Relaxed structures: amorphous SiO2/HfO2 with an oxide layer of 75% Yb and 25% B

Each slab has the added oxide between SiO2 below and HfO2 above. Learned potentials melted, quenched and relaxed it. DFT then relaxed only its middle, for up to 12 steps.

A slab (B2Hf24O108Si24Yb6), relaxed in r2SCAN:
164
Lattice="10.5 0 0 0 10.5 0 0 0 29" pbc="T T F"
O 0.8 4.905 5.193
O 2.121 7.28 5.177
O 0.813 2.128 5.538
O 10.127 7.461 5.548
O 3.674 9.359 5.482
O 4.831 1.484 5.586
O 3.021 3.514 5.654
Si 0.868 6.426 5.76
O 6.137 9.443 5.817
Si 1.425 3.586 5.941
O 0.05 10.174 5.951
Si 3.241 7.932 6.149
Si 4.831 10.38 6.06
Si 4.372 2.923 6.342
O 5.405 4.219 6.327
O 4.287 6.705 6.333
Si 9.913 8.779 6.501
O 6.742 6.724 6.569
Si 0.687 0.964 6.688
O 8.355 8.876 6.731
Si 6.857 8.357 6.813
Si 5.452 5.758 6.94
O 2.126 0.716 7.431
O 1.055 6.288 7.379
O 1.073 3.748 7.516
O 2.691 8.242 7.666
O 4.603 10.493 7.653
O 10.264 1.556 7.912
O 4.023 2.496 7.885
O 0.096 8.623 7.964
Si 3.498 0.993 8.283
Si 1.317 7.613 8.269
O 6.269 8.581 8.299
O 5.309 5.519 8.546
Si 0.381 2.865 8.671
O 9.797 3.836 9.389
O 1.427 7.323 9.834
Si 6.833 8.323 9.815
O 3.564 0.912 9.857
O 1.249 2.218 9.888
Si 5.123 5.941 10.121
O 8.458 8.27 10.099
O 6.432 6.864 10.36
O 3.902 7.022 10.364
O 6.117 9.466 10.71
Si 2.576 7.705 10.907
Si 9.57 4.243 10.95
O 9.297 5.818 11.046
O 2.692 9.31 11.056
O 4.976 4.816 11.225
Si 3.196 0.302 11.261
Si 9.025 7.386 11.357
Si 0.822 2.147 11.471
O 8.326 3.396 11.541
O 7.283 0.972 11.844
O 0.436 3.728 11.771
O 9.948 1.363 11.856
O 10.437 7.949 11.919
Si 6.146 10.363 12.045
O 2.118 1.26 12.072
O 4.536 0.338 12.223
Si 8.472 1.979 12.368
O 2.138 7.244 12.427
O 7.973 7.524 12.568
B 0.772 7.329 12.811
Yb 4.812 4.45 13.275
O 6.371 9.484 13.398
O 5.465 2.518 13.649
O 2.955 3.281 13.841
O 8.384 2.223 13.926
Si 7.451 8.322 13.869
O 0.482 6.893 14.043
Yb 3.773 1.356 14.184
O 3.375 5.583 14.591
O 6.525 7.197 14.62
O 8.643 9.007 14.682
O 6.494 4.799 14.753
Yb 2.552 7.48 15.049
Yb 6.791 2.55 15.239
Si 2.691 4.185 15.189
B 7.014 5.988 15.162
O 2.978 9.682 15.165
O 1.16 4.33 15.616
Yb 10.26 5.814 15.78
O 5.123 0.993 15.856
O 2.479 1.565 16
O 8.073 6.073 16.046
O 0.551 10.118 16.244
Si 2.093 0.023 16.308
O 3.791 3.681 16.332
O 7.902 1.067 16.431
O 4.147 7.51 16.454
Hf 9.056 9.824 16.489
O 1.173 7.122 16.58
Yb 5.239 9.374 16.712
O 7.283 8.703 16.988
Hf 4.132 2.034 17.396
O 6.035 2.938 17.85
O 2.912 10.399 17.771
O 9.619 8.265 17.913
O 9.633 5.695 18.125
O 6.125 5.781 18.086
Hf 7.837 7.096 18.13
Hf 4.147 6.608 18.216
O 5.823 0.349 18.287
O 9.253 0.341 18.3
O 2.409 5.445 18.252
Hf 7.528 1.46 18.39
Hf 0.9 6.958 18.588
O 5.284 8.213 18.682
O 2.749 7.872 18.966
O 3.603 2.725 19.172
O 7.995 3.147 19.414
O 0.618 3.227 19.376
Hf 6.186 4.389 19.497
Hf 2.346 4.111 19.725
Hf 9.587 4.368 19.718
O 7.772 8.341 19.732
Hf 2.354 9.713 19.749
Hf 9.511 9.531 19.753
Hf 6.024 9.577 19.845
O 0.638 8.392 19.951
O 4.367 5.35 20.061
O 7.732 5.58 20.127
O 0.748 0.316 20.238
O 7.645 0.387 20.227
O 0.719 5.649 20.251
O 4.181 10.43 20.299
O 2.476 4.346 21.84
O 5.973 4.348 21.841
O 9.475 4.342 21.843
O 2.476 9.594 21.855
O 5.974 9.595 21.856
O 9.475 9.591 21.854
O 2.476 1.62 22.043
O 5.979 1.62 22.045
O 9.476 1.615 22.048
O 2.475 6.872 22.04
O 5.981 6.872 22.045
O 9.478 6.87 22.041
Hf 0.727 0.506 22.339
Hf 4.226 0.507 22.339
Hf 7.725 0.505 22.341
Hf 0.726 5.757 22.325
Hf 4.227 5.76 22.325
Hf 7.728 5.758 22.329
Hf 2.477 3.096 23.425
Hf 5.977 3.096 23.426
Hf 9.477 3.091 23.427
Hf 2.477 8.339 23.435
Hf 5.978 8.341 23.436
Hf 9.478 8.338 23.435
O 0.729 4.386 23.796
O 4.223 4.388 23.796
O 7.722 4.385 23.798
O 0.727 9.633 23.811
O 4.225 9.633 23.811
O 7.722 9.632 23.812
O 0.727 1.948 23.857
O 4.227 1.949 23.856
O 7.727 1.946 23.861
O 0.726 7.192 23.856
O 4.226 7.193 23.855
O 7.732 7.192 23.859

A slab (B2Hf24O108Si24Yb6), relaxed in r2SCAN:
164
Lattice="10.5 0 0 0 10.5 0 0 0 29" pbc="T T F"
O 8.537 1.519 5.296
O 7.627 9.33 5.332
O 7.318 6.586 5.398
O 9.685 7.836 5.528
O 0.241 3.421 5.639
O 8.149 4.062 5.571
O 1.026 5.926 5.802
O 5.529 4.662 5.943
Si 7.677 0.293 6.027
Si 9.214 2.897 5.955
Si 8.112 7.9 5.962
Si 7.079 5.138 6.133
O 2.837 4.144 6.19
Si 1.261 4.443 6.44
Si 0.442 7.311 6.381
O 6.146 0.677 6.46
O 1.574 8.473 6.647
Si 4.309 4.074 6.869
O 4.557 2.524 7.181
O 8.451 0.153 7.444
O 9.367 2.627 7.553
O 7.882 7.853 7.583
O 7.405 5.312 7.724
Si 5.653 1.527 7.779
O 10.353 6.924 7.832
O 3.285 7.091 7.944
Si 2.449 8.462 8.03
O 0.984 4.418 8.06
Si 8.473 1.536 8.313
O 4.376 4.827 8.303
O 7.002 2.208 8.383
O 3.362 9.729 8.378
Si 7.291 6.694 8.572
O 5.745 7.101 8.721
Si 4.351 6.326 8.879
O 5.197 0.716 9.066
O 1.432 8.432 9.287
Si 0.291 7.304 9.378
Si 0.721 4.437 9.642
Si 3.912 0.022 9.692
O 9.198 1.188 9.694
O 7.959 6.46 9.993
O 0.899 5.99 10.081
O 1.874 3.501 10.228
O 9.81 3.997 10.315
O 3.021 1.174 10.424
O 9.68 7.969 10.359
O 4.071 6.063 10.476
B 8.478 7.48 10.734
O 4.365 9.471 10.818
Si 2.87 2.631 11.121
Si 8.97 0.908 11.242
O 4.26 3.493 11.242
O 7.5 0.186 11.404
O 7.726 8.017 11.727
Si 4.201 5.055 11.751
O 10.073 10.336 11.796
Si 9.394 3.847 11.905
O 9.066 2.254 12.104
O 8.197 4.73 12.434
Si 4.245 9.22 12.41
Si 7.362 9.425 12.402
O 2.228 2.594 12.633
O 2.806 5.101 12.725
O 3.585 7.829 12.701
O 0.201 4.21 12.819
O 5.261 5.458 12.903
O 5.868 9.296 13.021
Si 10.007 9.665 13.272
O 3.686 10.445 13.271
Si 1.643 4.201 13.503
O 10.42 8.12 13.464
O 8.368 9.731 13.657
O 0.417 0.09 14.246
Yb 7.139 5.014 14.202
Yb 2.386 1.175 14.347
Yb 3.748 6.531 14.267
O 1.368 5.656 14.717
O 1.94 3.324 14.902
Yb 5.416 10.118 15.113
O 7.533 3.207 15.222
O 8.447 6.467 15.23
Hf 10.406 7.181 15.184
O 4.348 8.368 15.362
O 4.208 1.24 15.524
O 5.468 5.708 15.581
O 1.331 8.41 15.995
O 9.799 4.1 16.219
O 9.329 8.688 16.201
O 9.314 1.378 16.288
Si 8.66 2.853 16.29
Hf 0.079 10.319 16.295
O 1.878 0.705 16.504
Hf 1.603 4.439 16.576
O 3.335 5.999 16.592
B 4.753 6.029 16.68
Yb 7.577 7.731 16.817
O 6.396 9.562 16.938
Yb 3.135 8.29 17.072
Hf 3.665 1.498 17.422
O 2.953 3.382 17.616
O 0.506 6.05 17.587
O 5.529 2.151 17.744
O 5.316 6.726 17.734
O 8.135 3.197 17.918
O 0.566 3.361 18.087
O 4.007 10.05 18.088
Hf 9.461 4.736 18.19
O 0.119 9.924 18.253
O 7.98 6.088 18.355
O 7.632 8.556 19.009
Hf 5.931 9.91 18.96
O 2.281 8.234 19.114
O 7.647 0.733 19.226
O 2.549 1.403 19.335
Hf 6.537 2.579 19.288
Hf 1.823 3.299 19.541
Hf 6.356 6.491 19.481
Hf 1.228 6.601 19.53
O 2.534 5.133 19.569
Hf 9.073 9.886 19.577
Hf 1.633 10.164 19.58
O 5.824 4.591 19.825
O 5.297 1.131 20.039
O 10.402 4.847 20
O 5.298 8.2 19.98
O 10.483 0.894 20.117
O 10.356 8.213 20.091
O 1.3 2.926 21.629
O 6.547 2.931 21.608
O 1.298 6.431 21.631
O 6.545 6.435 21.61
O 1.299 9.933 21.63
O 6.544 9.942 21.606
O 4.018 2.934 21.812
O 9.272 2.928 21.816
O 4.016 6.435 21.808
O 9.273 6.432 21.819
O 4.016 9.935 21.81
O 9.272 9.931 21.814
Hf 5.135 1.185 22.091
Hf 10.39 1.18 22.111
Hf 5.134 4.685 22.091
Hf 10.387 4.68 22.113
Hf 5.133 8.186 22.089
Hf 10.388 8.183 22.113
Hf 2.554 2.931 23.21
Hf 7.795 2.929 23.197
Hf 2.554 6.432 23.211
Hf 7.795 6.433 23.198
Hf 2.554 9.932 23.211
Hf 7.795 9.933 23.195
O 1.259 1.184 23.588
O 3.703 1.181 23.628
O 6.503 1.189 23.567
O 8.945 1.179 23.63
O 1.257 4.682 23.587
O 3.701 4.684 23.626
O 6.502 4.686 23.565
O 8.941 4.679 23.629
O 1.258 8.184 23.588
O 3.702 8.182 23.627
O 6.503 8.192 23.56
O 8.943 8.183 23.631

A slab (B2Hf24O108Si24Yb6), relaxed in r2SCAN:
164
Lattice="10.5 0 0 0 10.5 0 0 0 29" pbc="T T F"
O 0.289 7.352 5.275
O 8.168 8.371 5.273
O 7.539 0.433 5.433
O 5.524 9.154 5.405
O 8.546 5.795 5.483
O 2.95 8.216 5.48
O 7.878 3.098 5.809
Si 9.219 7.242 5.808
Si 7.068 9.426 5.875
O 3.415 0.221 6.135
Si 4.06 9.236 6.134
O 9.895 1.526 6.202
O 10.325 4.081 6.18
Si 1.636 7.568 6.201
Si 8.265 1.59 6.31
O 1.94 2.366 6.328
Si 8.732 4.411 6.301
Si 0.412 2.685 6.745
O 2.099 6.208 6.974
Si 2.875 1.327 7.179
O 9.375 7.399 7.425
O 1.203 8.597 7.391
O 7.112 9.356 7.507
O 4.313 8.902 7.685
O 4.19 2.051 7.825
O 8.316 4.594 7.845
O 7.849 1.303 7.889
O 9.588 9.929 8.139
Si 10.303 8.498 8.188
O 1.874 0.763 8.369
O 0.317 2.795 8.374
O 5.764 4.244 8.374
O 3.12 4.274 8.399
Si 2.657 5.803 8.448
Si 8.041 10.284 8.474
Si 4.426 3.384 8.727
O 3.954 6.67 8.904
Si 7.296 4.32 9.046
Si 4.175 8.267 9.159
Si 0.774 1.61 9.392
O 1.465 5.956 9.516
O 0.035 8.114 9.738
O 8.14 3.089 9.755
O 7.943 10.167 10.066
O 0.086 0.352 10.182
O 7.274 5.415 10.24
O 5.374 8.713 10.219
O 3.044 8.945 10.177
O 4.447 2.813 10.253
Si 0.594 6.821 10.59
O 0.362 2.726 10.662
Si 9.264 2.952 10.908
O 9.726 6.011 10.912
Si 9.212 0.069 10.998
Si 4.225 9.316 11.311
Si 8.313 5.568 11.51
O 4.295 0.432 11.586
O 8.82 1.532 11.629
Si 4.64 2.059 11.7
O 1.393 7.079 11.94
O 8.752 4.007 12.067
O 9.26 9.57 12.239
O 6.095 2.3 12.285
O 4.218 8.358 12.637
O 7.628 6.391 12.663
O 3.613 2.817 12.752
O 4.403 5.457 12.926
Yb 7.779 2.242 13.463
Yb 5.873 6.929 13.622
Yb 2.666 7 13.551
Si 3.891 4.116 13.698
Si 9.61 9.898 13.792
O 0.536 9.231 14.041
O 9.508 0.964 14.106
O 2.438 4.726 14.288
O 6.78 0.486 14.548
B 7.096 9.643 14.643
O 8.433 9.196 14.72
O 6.215 8.66 14.884
O 4.819 3.756 15.013
O 8.46 3.24 15.143
O 4.281 6.707 15.238
O 2.146 8.296 15.34
B 1.171 9.244 15.282
O 6.965 5.775 15.528
Si 1.669 4.348 15.725
O 0.302 5.245 15.654
O 1.379 2.78 15.789
Yb 10.029 1.913 15.995
O 3.869 10.443 16.112
Hf 5.455 0.878 16.154
Hf 8.921 4.895 16.223
O 0.718 10.116 16.239
Hf 5.225 5.291 16.389
Yb 3.81 8.364 16.687
Yb 7.506 8.048 16.844
O 2.704 4.769 16.952
O 6.33 9.964 17.23
O 5.549 7.141 17.38
O 9.493 3.579 17.517
O 8.674 6.329 17.568
O 5.644 2.022 17.708
O 9.351 8.654 17.819
O 9.513 1.056 17.88
O 2.498 7.199 18.066
O 5.714 4.781 18.306
Hf 0.229 9.995 18.265
O 2.305 10.121 18.587
Hf 2.326 4.984 18.948
O 1.116 3.26 19.109
O 7.169 8.326 19.104
Hf 6.036 10.019 19.246
Hf 9.522 2.518 19.262
O 3.632 3.37 19.337
Hf 5.835 6.709 19.344
Hf 9.382 7.18 19.307
Hf 2.468 1.697 19.432
Hf 5.798 2.981 19.399
O 4.536 8.583 19.396
O 7.716 3.24 19.565
Hf 2.514 8.31 19.629
O 0.472 8.577 19.717
O 0.591 5.915 19.76
O 7.474 0.622 19.913
O 4.341 0.84 19.873
O 0.547 0.912 19.882
O 3.931 5.988 19.914
O 7.676 6.054 19.952
O 2.365 2.03 21.485
O 5.862 2.027 21.483
O 9.365 2.025 21.483
O 2.358 7.278 21.479
O 5.864 7.276 21.481
O 9.367 7.275 21.481
O 5.865 4.75 21.675
O 9.364 4.747 21.67
O 2.363 4.752 21.674
O 2.365 10.004 21.675
O 5.864 10 21.673
O 9.364 9.999 21.672
Hf 0.615 0.62 21.966
Hf 4.115 0.62 21.967
Hf 7.615 0.617 21.965
Hf 0.613 5.869 21.963
Hf 4.114 5.867 21.962
Hf 7.616 5.867 21.963
Hf 2.363 3.284 23.067
Hf 5.864 3.282 23.066
Hf 9.364 3.283 23.065
Hf 2.362 8.532 23.063
Hf 5.863 8.533 23.063
Hf 9.364 8.532 23.064
O 0.614 1.992 23.438
O 4.115 1.993 23.44
O 7.613 1.991 23.435
O 0.613 7.241 23.437
O 4.11 7.242 23.43
O 7.616 7.241 23.433
O 0.612 4.434 23.492
O 4.113 4.434 23.492
O 7.615 4.433 23.493
O 0.613 9.683 23.493
O 4.114 9.682 23.492
O 7.613 9.682 23.492

A slab (B2Hf24O108Si24Yb6), relaxed in r2SCAN:
164
Lattice="10.5 0 0 0 10.5 0 0 0 29" pbc="T T F"
O 8.62 4.161 5.229
O 5.714 4.137 5.421
O 0.747 5.16 5.387
O 2.702 7.331 5.514
O 5.277 7.773 5.701
O 3.892 2.138 5.849
O 7.341 6.293 5.838
Si 7.195 4.681 5.899
Si 10.064 4.243 6.048
O 3.81 9.864 6.026
O 3.202 4.806 6.137
Si 2.022 5.938 6.104
Si 4.367 3.67 6.272
Si 3.845 8.242 6.269
O 0.061 2.708 6.398
O 7.486 8.92 6.487
Si 6.628 7.547 6.555
O 9.301 0.423 6.667
Si 3.911 0.792 6.807
Si 8.727 9.537 7.318
O 7.202 4.192 7.437
O 9.757 8.275 7.4
Si 9.943 1.676 7.522
O 9.688 4.899 7.5
O 1.394 6.51 7.486
O 2.667 0.768 7.817
O 5.21 1.019 7.803
O 4.679 3.568 7.861
O 3.847 7.892 7.873
O 6.277 7.185 8.121
Si 0.535 7.675 8.207
Si 8.517 4.153 8.357
O 8.979 2.593 8.473
O 1.433 8.998 8.451
O 0.371 0.977 8.653
Si 5.148 2.332 8.789
O 8.257 10.079 8.769
Si 1.675 0.043 8.854
Si 4.896 7.31 8.979
O 6.607 1.88 9.511
O 10.396 7.106 9.562
O 4.195 6.044 9.738
O 8.265 4.903 9.78
Si 7.566 0.569 9.902
O 4.118 2.269 10.009
O 5.205 8.292 10.22
O 2.242 0.102 10.339
O 8.755 1.31 10.72
O 1.779 5.876 10.877
O 6.953 9.973 10.933
Si 0.443 6.756 11.01
O 7.492 7.219 11.027
Si 3.394 5.719 11.122
Si 8.122 5.722 11.213
Si 6.409 8.477 11.322
Si 4.072 2.675 11.586
O 3.718 4.237 11.559
Si 1.989 0.582 11.847
O 9.754 5.903 11.766
O 0.655 8.118 11.845
O 0.4 0.696 12.104
Si 9.488 1.444 12.134
O 2.75 1.933 12.194
O 5.382 2.361 12.405
O 7.467 4.849 12.366
O 3.729 6.625 12.434
O 9.648 2.992 12.57
O 2.4 9.86 12.821
O 5.965 8.466 12.855
O 8.429 0.891 13.238
Yb 7.203 2.896 13.16
Si 1.265 8.783 13.175
Yb 0.052 4.579 13.567
O 2.017 5.114 13.821
Si 3.041 6.342 13.906
O 1.986 7.638 14.087
O 0.164 9.225 14.286
O 8.091 7.796 14.515
Yb 8.546 9.929 14.75
Yb 5.891 7.967 14.863
O 4.083 6.56 15.124
O 7.339 2.847 15.199
O 10.037 4.055 15.476
B 8.398 7.012 15.589
O 6.684 9.738 15.744
O 3.72 4.014 16.04
Hf 1.146 8.415 15.973
O 2.712 9.561 16.028
O 7.261 6.356 16.128
O 9.657 6.953 16.104
O 9.631 0.634 16.159
Hf 8.921 2.573 16.286
O 3.977 1.682 16.627
B 4.339 2.99 16.637
O 1.644 6.627 16.617
Hf 3.193 5.57 17.201
Yb 10.405 5.252 17.416
Hf 3.359 0.057 17.633
O 5.38 3.443 17.56
O 8.438 4.15 17.672
Hf 6.709 5.205 17.723
O 4.807 8.998 17.689
O 10.342 2.546 17.821
O 0.933 9.153 17.804
Yb 6.67 10.246 17.832
O 1.768 4.366 17.963
O 4.994 6.229 17.954
O 8.629 9.32 17.951
O 7.972 1.492 18.079
Hf 10.152 0.304 18.242
O 1.811 1.012 18.5
O 4.99 0.848 18.872
O 7.389 6.43 19.034
O 10.259 6.818 18.987
O 2.916 6.754 19.053
Hf 1.321 2.828 19.29
Hf 4.728 7.874 19.281
Hf 5.017 2.679 19.425
Hf 8.7 2.854 19.395
Hf 1.359 7.962 19.416
Hf 8.565 7.968 19.408
O 3.262 3.496 19.817
O 6.737 3.741 19.794
O 6.639 8.977 19.771
O 3.171 9.187 19.778
O 10.061 1.418 19.907
O 10.242 4.098 19.879
O 10.219 9.252 19.954
O 1.449 2.743 21.492
O 4.947 2.748 21.489
O 8.456 2.743 21.492
O 1.452 7.992 21.5
O 4.951 7.996 21.497
O 8.46 7.991 21.5
O 1.448 0.02 21.695
O 4.949 0.022 21.689
O 8.452 0.018 21.694
O 1.45 5.27 21.693
O 4.952 5.274 21.685
O 8.453 5.271 21.689
Hf 3.201 4.16 21.973
Hf 6.701 4.161 21.973
Hf 10.202 4.157 21.977
Hf 3.198 9.408 21.982
Hf 6.7 9.409 21.981
Hf 10.202 9.406 21.986
Hf 1.449 1.497 23.08
Hf 4.949 1.498 23.074
Hf 8.45 1.495 23.078
Hf 1.452 6.743 23.084
Hf 4.953 6.744 23.079
Hf 8.455 6.742 23.083
O 3.198 2.792 23.448
O 6.698 2.791 23.444
O 10.198 0.349 23.508
O 3.2 0.352 23.504
O 6.698 0.351 23.502
O 10.199 2.791 23.453
O 3.205 5.597 23.501
O 6.702 5.598 23.5
O 10.201 5.596 23.505
O 3.2 8.04 23.456
O 6.703 8.04 23.453
O 10.205 8.038 23.462

A slab (B2Hf24O108Si24Yb6), relaxed in r2SCAN:
164
Lattice="10.5 0 0 0 10.5 0 0 0 29" pbc="T T F"
O 6.755 5.609 5.321
O 3.919 6.022 5.311
O 9.316 6.219 5.328
O 10.026 8.776 5.327
O 8.464 3.611 5.495
O 1.366 6.71 5.493
O 8.96 0.891 5.71
Si 8.218 5.173 5.894
Si 10.4 7.28 5.895
O 2.693 2.35 6.008
Si 5.292 5.45 5.994
O 5.055 3.831 6.062
O 0.951 0.298 6.175
Si 9.948 10.167 6.177
Si 2.692 6.386 6.345
Si 8.991 2.382 6.414
O 4.995 1.237 6.702
Si 4.161 2.634 6.679
O 0.071 2.704 6.686
Si 1.38 1.749 6.773
O 3.12 7.67 7.239
O 5.299 9.043 7.313
O 2.547 5.173 7.438
O 5.401 6.365 7.361
O 8.339 5.241 7.513
O 10.437 7.407 7.526
O 9.418 9.768 7.676
Si 5.199 0.071 7.828
O 8.08 2.36 7.768
Si 4.609 7.704 7.896
O 3.86 3.095 8.201
O 1.715 1.569 8.336
O 6.625 0.3 8.536
Si 9.597 8.398 8.525
O 3.906 0.121 8.806
Si 3.162 4.442 8.766
O 8.208 7.57 8.795
Si 8.342 5.941 8.954
Si 7.617 1.507 9.116
Si 2.656 0.884 9.487
O 4.716 7.586 9.518
O 1.783 4.258 9.598
O 9.687 5.387 9.638
O 4.259 5.15 9.681
O 6.907 5.697 9.749
O 8.876 0.897 9.899
O 10.165 8.614 10.029
O 6.781 2.513 10.106
O 1.758 10.178 10.086
Si 5.417 6.157 10.171
Si 0.61 5.034 10.405
O 1.196 6.586 10.668
O 3.223 1.687 10.785
Yb 2.929 8.537 10.918
Yb 10.34 0.205 11.144
Si 0.162 7.686 11.345
O 4.234 9.828 11.578
Si 6.538 2.696 11.739
O 0.296 4.321 11.749
O 5.272 6.527 11.735
Si 4.064 0.872 12.004
O 9.339 7.157 12.04
O 5.67 4.058 12.095
O 1.155 8.668 12.104
O 5.521 1.515 12.179
O 7.911 2.722 12.536
O 0.157 1.641 12.748
Si 5.847 5.462 12.89
O 7.467 5.629 13.001
O 9.523 10.105 13.1
O 3.172 0.861 13.348
Yb 9.665 3.552 13.267
Si 8.645 6.646 13.451
B 10.188 0.699 13.623
O 9.772 5.72 14.178
O 5.081 5.778 14.259
O 8.139 7.799 14.393
Si 3.369 0.592 14.95
O 10.314 0.737 14.976
O 4.99 0.544 15.151
Yb 9.201 9.377 15.194
O 10.039 3.332 15.357
O 2.854 9.659 15.536
O 2.54 1.756 15.675
O 0.373 8.234 15.753
O 6.881 2.174 15.958
Hf 0.198 6.242 15.967
O 1.91 5.506 16.068
Si 6.205 0.774 16.167
Hf 5.146 6.141 16.247
O 7.374 10.067 16.202
Hf 0.682 2.039 16.372
O 6.937 5.36 16.411
Yb 8.238 3.533 16.662
Hf 1.994 8.991 17.162
O 3.59 7.228 17.267
O 9.696 5.31 17.433
O 0.761 0.117 17.463
O 4.468 4.755 17.47
O 5.656 0.434 17.698
O 1.616 3.398 17.686
O 6.035 7.631 17.671
O 9.713 2.278 17.809
O 1.115 7.26 17.904
Hf 2.381 5.492 18.105
O 8.711 8.057 18.169
Hf 7.2 9.434 18.181
Yb 7.59 6.122 18.33
B 2.469 2.802 18.603
O 2.897 1.519 18.67
O 7.849 3.953 18.734
O 3.377 9.361 18.785
O 8.385 0.168 19.033
Hf 10.239 0.674 19.225
Hf 4.549 7.698 19.165
Hf 9.796 4.142 19.337
Hf 4.508 0.599 19.36
O 3.034 3.766 19.371
Hf 4.966 4.241 19.419
Hf 10.224 7.425 19.399
O 3.519 6.121 19.625
O 0.854 5.598 19.703
O 5.534 2.347 19.775
O 6.007 5.958 19.809
O 0.491 9.321 19.825
O 5.867 9.368 19.784
O 0.465 2.44 19.938
O 8.939 5.976 19.907
O 4.707 0.634 21.481
O 9.957 0.639 21.478
O 4.711 4.135 21.481
O 9.96 4.14 21.48
O 4.713 7.64 21.484
O 9.964 7.632 21.481
O 1.982 0.634 21.674
O 7.231 0.635 21.677
O 1.986 4.135 21.676
O 7.236 4.136 21.675
O 1.991 7.634 21.675
O 7.238 7.633 21.677
Hf 0.868 2.385 21.962
Hf 6.117 2.385 21.965
Hf 0.87 5.885 21.965
Hf 6.121 5.884 21.965
Hf 0.871 9.383 21.961
Hf 6.119 9.383 21.966
Hf 3.453 0.633 23.063
Hf 8.702 0.635 23.063
Hf 3.453 4.132 23.065
Hf 8.705 4.135 23.064
Hf 3.457 7.633 23.066
Hf 8.707 7.633 23.065
O 4.744 2.384 23.433
O 9.995 2.387 23.431
O 4.748 5.882 23.434
O 9.999 5.884 23.437
O 4.748 9.385 23.439
O 9.997 9.386 23.429
O 2.304 2.382 23.491
O 7.554 2.386 23.492
O 2.307 5.884 23.495
O 7.558 5.884 23.494
O 2.306 9.382 23.49
O 7.557 9.383 23.491

A slab (B2Hf24O108Si24Yb6), relaxed in r2SCAN:
164
Lattice="10.5 0 0 0 10.5 0 0 0 29" pbc="T T F"
O 9.346 1.275 5.343
O 10.116 6.56 5.329
O 10.09 9.16 5.259
O 9.196 4.045 5.475
O 2.081 8.043 5.569
Si 0.441 7.893 5.84
O 7.469 5.895 6.009
Si 9.2 10.285 6.035
Si 9.087 5.543 6.12
O 7.614 9.796 6.131
O 4.703 9.292 6.159
O 5.853 1.203 6.325
Si 9.341 2.633 6.264
O 4.55 5.86 6.316
Si 3.198 8.731 6.641
Si 6.062 10.117 6.671
O 5.995 3.833 6.786
Si 6.083 5.442 6.782
O 8.076 2.392 7.244
O 0.166 2.857 7.166
O 2.293 9.936 7.235
Si 6.465 2.39 7.268
O 10.027 10.475 7.44
Si 3.392 6.002 7.517
O 0.282 7.858 7.482
O 1.754 5.787 7.583
O 9.614 5.577 7.697
O 3.493 7.612 7.794
Si 1.002 10.329 8.135
O 6.267 6.156 8.226
Si 0.398 6.431 8.293
O 6.15 9.936 8.287
O 3.85 4.76 8.487
O 1.461 1.271 8.716
Si 0.568 2.601 8.708
O 6.029 2.026 8.786
O 1.528 3.78 9.234
Si 6.375 0.568 9.45
O 0.946 9.466 9.494
O 7.681 4.12 9.578
O 9.847 2.667 9.728
Si 6.714 5.482 9.717
Si 2.962 4.204 9.771
O 7.898 1.076 9.851
O 0.559 6.524 9.872
Si 8.294 2.664 10.118
O 7.434 6.726 10.545
O 5.496 4.969 10.628
O 5.515 0.207 10.7
O 3.407 2.958 10.801
O 2.775 5.419 10.878
O 2.821 0.203 11.002
Si 1.699 6.652 11.045
O 2.439 8.075 11.04
Si 1.649 9.533 10.959
O 8.118 2.665 11.748
Si 3.27 1.545 11.77
Si 7.452 7.635 11.892
O 7.588 9.24 11.898
O 0.529 9.636 12.079
Yb 4.799 4.101 12.321
O 0.928 6.448 12.435
O 9.383 4.847 12.495
O 4.67 1.869 12.585
Yb 6.236 0.248 12.655
O 8.896 7.378 12.687
O 6.131 7.251 12.807
O 2.16 1.629 12.943
Si 8.45 3.637 13.004
Si 9.974 6.217 13.066
O 6.894 4.244 13.268
Yb 9.414 9.731 13.406
O 7.783 0.474 14.075
O 5.281 9.479 14.11
Si 5.454 7.834 14.193
O 8.994 2.979 14.3
Si 1.469 1.392 14.397
O 0.15 0.529 14.495
B 6.302 4.321 14.544
O 4.928 4.476 14.46
O 3.962 7.273 14.483
O 10.178 6.395 14.651
O 1.289 2.923 14.876
B 0.02 7.546 15.325
O 6.423 7.42 15.419
O 9.546 8.56 15.438
O 2.519 0.723 15.568
Yb 7.798 1.889 15.63
O 6.884 4.041 15.711
O 1.255 7.732 15.797
Yb 4.54 0.063 15.885
O 5.633 1.767 15.936
O 2.584 5.176 16.107
Hf 3.057 7.065 16.217
Hf 1.315 3.799 16.541
Yb 4.845 3.844 16.585
O 10.134 4.724 16.882
O 4.403 8.611 17.015
O 4.576 5.945 17.224
O 8.352 0.618 17.305
Hf 9.16 9.298 17.311
O 3.113 2.801 17.443
Hf 6.213 7.239 17.399
Hf 1.935 0.84 17.644
O 0.484 2.238 17.645
O 0.684 9.769 17.768
O 7.351 5.746 17.874
O 7.341 8.824 17.86
O 3.867 0.385 18.055
O 9.95 7.384 18.15
Hf 9.193 5.556 18.283
O 2.468 7.289 18.525
Hf 4.147 9.039 19.045
O 5.942 1.831 19.058
O 4.919 4.15 19.062
Hf 7.4 0.577 19.209
Hf 3.78 5.793 19.184
O 5.159 7.314 19.268
Hf 0.688 8.448 19.336
Hf 4.027 2.363 19.363
O 2.079 1.653 19.533
O 9.007 1.683 19.644
O 9.427 9.468 19.65
Hf 0.182 2.503 19.65
O 9.62 4.301 19.73
O 2.35 4.443 19.77
O 2.326 9.51 19.816
O 5.796 9.842 19.804
O 0.531 0.666 21.363
O 4.043 0.661 21.367
O 7.543 0.665 21.365
O 0.526 5.914 21.36
O 4.042 5.911 21.362
O 7.53 5.916 21.363
O 0.537 8.64 21.55
O 0.531 3.39 21.554
O 4.034 3.385 21.552
O 7.532 3.389 21.556
O 4.039 8.637 21.555
O 7.538 8.639 21.56
Hf 2.283 4.504 21.841
Hf 5.783 4.508 21.846
Hf 9.281 4.508 21.844
Hf 2.288 9.756 21.847
Hf 5.79 9.756 21.849
Hf 9.287 9.76 21.847
Hf 0.532 1.923 22.945
Hf 4.035 1.923 22.947
Hf 7.534 1.923 22.946
Hf 0.534 7.174 22.94
Hf 4.037 7.17 22.944
Hf 7.536 7.171 22.948
O 2.285 0.631 23.314
O 5.791 0.632 23.318
O 9.287 0.632 23.321
O 2.284 5.881 23.306
O 5.785 5.881 23.32
O 9.281 5.882 23.316
O 2.283 3.072 23.372
O 5.78 3.074 23.375
O 9.282 3.075 23.373
O 2.285 8.321 23.372
O 5.785 8.322 23.377
O 9.29 8.323 23.373
